Relaxed structures: P63/mmc Ru(0001) on P21/c La2SiO5(010)

10 cells of Ru(0001) on 1 of La2SiO5(010), with [14-50] along [001]; the film is strained by −0.4% and −1.9% in the plane and +0.7% along its normal. The learned potential PET-MAD placed the film on the substrate, for up to three pairs of terminations. DFT then relaxed up to 6 Å on each side of the interface, with the rest of the substrate held and the rest of the film rigid, and the same atoms of each slab alone.

The interface (La20O50Ru60Si10), relaxed in r2SCAN+rVV10:
140
Lattice="7.0117 0 0 -2.962 8.7938 0 0 0 44.8" pbc="T T F"
O -0.28 3.738 6.916
O -0.182 1.078 7.703
O 1.026 7.808 7.713
La -1.102 8.633 7.76
La 0.918 5.48 7.963
Si -0.38 2.646 8.071
O -1.247 6.298 8.148
O 3.266 5.423 8.501
O 5.292 2.623 9.069
O 0.806 3.132 9.129
Si 4.555 6.111 9.218
La 5.159 0.142 9.396
O 2.796 0.94 9.517
O 4.349 7.703 9.63
La 3.096 3.392 9.909
O 4.907 5.214 10.518
O 1.329 5.254 10.554
La -0.475 3.397 11.276
O 6.346 0.999 11.437
O 0.948 7.767 11.413
La 1.575 0.075 11.461
Si 1.122 6.204 11.834
O 1.717 2.571 11.889
O 4.192 3.191 12.153
O -0.131 5.59 12.693
O 2.348 6.218 12.942
Si 2.915 2.626 12.996
La 2.444 8.693 13.347
O 3.111 1.05 13.405
O -2.303 7.8 13.36
La 4.545 5.372 13.566
O -0.83 3.582 14.307
O 2.676 3.582 14.268
La 1.04 5.372 15.008
O 6.617 1.05 15.169
O 1.203 7.8 15.214
La -1.062 8.693 15.227
Si -0.591 2.626 15.578
O -1.158 6.218 15.632
O 3.375 5.59 15.882
O 0.674 3.204 16.443
O 5.208 2.575 16.693
Si 4.641 6.167 16.747
La 5.111 0.101 17.098
O 2.846 0.994 17.111
O -2.568 7.744 17.156
La 3.01 3.422 17.317
O 4.879 5.212 18.018
O 1.373 5.212 18.057
La -0.496 3.422 18.759
O 0.938 7.744 18.92
La 1.605 0.101 18.978
O 6.352 0.994 18.965
Si 1.135 6.167 19.329
O 1.702 2.575 19.383
O 4.18 3.204 19.632
O -0.148 5.616 20.177
O 2.341 6.207 20.439
Si 2.922 2.605 20.493
La 2.456 8.704 20.846
O 3.096 1.04 20.936
O -2.32 7.756 20.856
La 4.528 5.365 21.051
O -0.787 3.537 21.683
O 2.727 3.586 21.758
La 0.979 5.358 22.419
O -0.254 1.041 22.642
O 1.218 7.76 22.724
La -1.085 8.601 22.839
Si -0.523 2.636 23.006
O -1.259 6.158 23.217
O 3.26 5.575 23.454
O 0.733 3.325 23.78
O 5.192 2.483 23.968
Si 4.537 6.101 24.325
La 3.032 3.201 24.422
La 5.143 0.121 24.515
O 2.939 0.92 24.499
O 4.322 7.604 24.914
O 4.809 5.009 25.511
Ru 4.147 7.549 27.248
Ru 1.135 3.976 27.338
Ru 3.643 4.862 27.32
Ru -0.874 5.713 27.293
Ru 1.62 6.606 27.331
Ru -0.32 8.39 27.321
Ru 5.115 0.472 27.415
Ru 0.619 1.368 27.363
Ru 3.118 2.188 27.384
Ru 5.646 3.051 27.356
Ru 3.597 0.743 29.438
Ru 6.128 1.644 29.419
Ru 1.607 2.519 29.433
Ru 4.113 3.393 29.399
Ru -0.378 4.285 29.401
Ru 2.118 5.149 29.396
Ru 4.637 6.045 29.4
Ru 0.132 6.909 29.357
Ru 2.645 7.771 29.408
Ru -1.867 8.666 29.395
Ru 5.114 0.458 31.543
Ru 3.118 2.225 31.549
Ru 5.623 3.109 31.545
Ru 1.117 3.988 31.544
Ru 3.631 4.869 31.529
Ru -0.879 5.74 31.533
Ru 1.629 6.619 31.547
Ru 4.144 7.495 31.533
Ru -0.367 8.371 31.548
Ru 0.612 1.333 31.551
Ru 3.605 0.758 33.706
Ru 6.113 1.637 33.706
Ru 1.61 2.517 33.706
Ru 4.118 3.396 33.706
Ru -0.385 4.275 33.706
Ru 2.124 5.155 33.706
Ru 4.632 6.034 33.706
Ru 0.129 6.913 33.706
Ru 2.637 7.793 33.706
Ru -1.866 8.672 33.706
Ru 5.112 0.465 35.866
Ru 0.609 1.344 35.866
Ru 3.118 2.223 35.866
Ru 5.626 3.103 35.866
Ru 1.123 3.982 35.866
Ru 3.631 4.862 35.866
Ru -0.872 5.741 35.866
Ru 1.637 6.62 35.866
Ru 4.145 7.5 35.866
Ru -0.358 8.379 35.866
Ru 3.604 0.759 37.932
Ru 6.113 1.639 37.932
Ru 1.609 2.518 37.932
Ru 4.118 3.397 37.932
Ru -0.385 4.277 37.932
Ru 2.123 5.156 37.932
Ru 4.632 6.035 37.932
Ru 0.128 6.915 37.932
Ru 2.637 7.794 37.932
Ru -1.866 8.674 37.932

The strained slab of P63/mmc Ru(0001) alone (Ru60), relaxed in r2SCAN+rVV10:
60
Lattice="7.0117 0 0 -2.962 8.7938 0 0 0 24" pbc="T T F"
Ru 5.099 0.389 6.7
Ru 0.596 1.268 6.7
Ru 3.104 2.148 6.7
Ru 5.613 3.027 6.7
Ru 1.11 3.906 6.7
Ru 3.618 4.786 6.7
Ru -0.885 5.665 6.7
Ru 1.624 6.544 6.7
Ru 4.132 7.424 6.7
Ru -0.371 8.303 6.7
Ru 3.593 0.684 8.763
Ru 6.101 1.564 8.763
Ru 1.598 2.443 8.763
Ru 4.107 3.322 8.763
Ru -0.396 4.202 8.763
Ru 2.112 5.081 8.763
Ru 4.62 5.96 8.763
Ru 0.117 6.84 8.763
Ru 2.626 7.719 8.763
Ru -1.877 8.599 8.763
Ru 5.098 0.39 10.9
Ru 0.595 1.269 10.9
Ru 3.103 2.149 10.9
Ru 5.612 3.028 10.9
Ru 1.108 3.907 10.9
Ru 3.617 4.787 10.9
Ru -0.886 5.666 10.9
Ru 1.622 6.546 10.9
Ru 4.131 7.425 10.9
Ru -0.373 8.304 10.9
Ru 3.595 0.685 13.065
Ru 6.104 1.565 13.065
Ru 1.601 2.444 13.065
Ru 4.109 3.324 13.065
Ru -0.394 4.203 13.065
Ru 2.114 5.082 13.065
Ru 4.623 5.962 13.065
Ru 0.12 6.841 13.065
Ru 2.628 7.72 13.065
Ru -1.875 8.6 13.065
Ru 5.103 0.392 15.225
Ru 0.6 1.272 15.225
Ru 3.108 2.151 15.225
Ru 5.617 3.03 15.225
Ru 1.113 3.91 15.225
Ru 3.622 4.789 15.225
Ru -0.881 5.668 15.225
Ru 1.627 6.548 15.225
Ru 4.136 7.427 15.225
Ru -0.368 8.307 15.225
Ru 3.595 0.687 17.291
Ru 6.103 1.566 17.291
Ru 1.6 2.445 17.291
Ru 4.108 3.325 17.291
Ru -0.395 4.204 17.291
Ru 2.114 5.084 17.291
Ru 4.622 5.963 17.291
Ru 0.119 6.842 17.291
Ru 2.627 7.722 17.291
Ru -1.876 8.601 17.291
